Relaxed point defects in SiC (P63mc)

Each is one defect in a periodic cell, named by the atoms that it adds and removes. Nearby atoms may have rearranged, and its site needn't be the most stable one. Unless it was free, the lattice is the bulk crystal's, which may come from another functional.

One interstitial Si atom (C54Si55, charge +3, atomic moments summing to 0.2 μB), relaxed in r2SCAN:
109
Lattice="9.2355 0 0 4.6177 7.9982 0 0 0 15.1058" pbc="T T T"
C 3.064 1.765 0.628
C 6.163 1.765 0.622
C 9.234 1.777 0.573
C 4.614 4.447 0.621
C 7.694 4.437 0.61
C 10.771 4.436 0.613
C 6.161 7.1 0.573
C 9.232 7.104 0.612
C 12.305 7.099 0.579
Si 9.216 1.931 2.378
Si 6.287 7.017 2.377
Si 12.181 7.038 2.387
Si 3.121 1.799 2.494
Si 6.119 1.798 2.485
Si 4.62 4.401 2.483
Si 7.695 4.443 2.48
Si 10.782 4.449 2.485
Si 9.243 7.116 2.485
C 4.622 0.886 3.139
C 3.074 3.567 3.139
C 6.171 3.566 3.144
C 9.243 3.588 3.136
C 7.731 6.213 3.136
C 10.754 6.213 3.135
C 1.503 0.872 3.154
C 7.732 0.88 3.152
C 4.624 6.267 3.156
Si 9.231 0.003 3.739
Si 4.623 0.904 5.026
Si 3.091 3.558 5.028
Si 6.157 3.558 5.031
Si 9.247 3.58 5.027
Si 7.721 6.225 5.027
Si 10.775 6.226 5.025
Si 1.691 0.979 5.141
Si 7.567 0.976 5.143
Si 4.627 6.077 5.146
C 0.019 0.019 5.574
C 9.249 5.345 5.646
C 4.628 2.678 5.653
C 7.709 2.71 5.665
C 10.785 2.711 5.668
C 6.196 5.33 5.664
C 12.301 5.328 5.665
C 7.736 7.992 5.668
C 10.759 7.997 5.666
Si 0.009 0.007 7.598
Si 6.15 -0.001 7.575
Si 4.625 2.673 7.561
Si 7.704 2.691 7.576
Si 10.781 2.69 7.576
Si 6.18 5.33 7.575
Si 9.243 5.339 7.554
Si 12.308 5.33 7.575
Si 7.718 7.995 7.576
C 1.545 0.893 8.154
C 4.622 0.895 8.178
C 7.702 0.893 8.151
C 3.085 3.558 8.179
C 6.161 3.558 8.18
C 9.24 3.564 8.177
C 4.624 6.225 8.151
C 7.705 6.221 8.177
C 10.777 6.223 8.174
Si 1.54 0.886 10.073
Si 4.618 0.886 10.071
Si 7.697 0.886 10.071
Si 3.079 3.553 10.071
Si 6.157 3.552 10.073
Si 9.236 3.556 10.073
Si 4.619 6.219 10.071
Si 7.7 6.217 10.072
Si 10.772 6.217 10.07
C 3.076 1.772 10.681
C 6.155 1.772 10.68
C 9.233 1.772 10.679
C 4.615 4.438 10.681
C 7.693 4.438 10.683
C 10.773 4.439 10.682
C 6.155 7.103 10.679
C 9.234 7.104 10.682
C 12.312 7.104 10.677
Si 3.073 1.767 12.566
Si 6.15 1.767 12.566
Si 9.229 1.767 12.567
Si 4.612 4.432 12.566
Si 7.691 4.434 12.565
Si 10.767 4.435 12.564
Si 6.151 7.099 12.567
Si 9.23 7.097 12.564
Si 12.307 7.099 12.565
C 1.532 2.654 13.186
C 4.608 2.652 13.202
C 7.685 2.653 13.188
C 3.07 5.317 13.187
C 6.147 5.317 13.187
C 9.226 5.319 13.192
C 7.69 7.986 13.187
C 10.764 7.987 13.188
C 13.843 7.984 13.192
Si 1.545 2.666 15.058
Si 4.611 2.655 15.089
Si 7.68 2.668 15.06
Si 3.068 5.308 15.06
Si 6.157 5.308 15.059
Si 9.23 5.324 15.071
Si 4.614 7.99 15.065
Si 7.705 7.993 15.058
Si 10.754 7.993 15.06
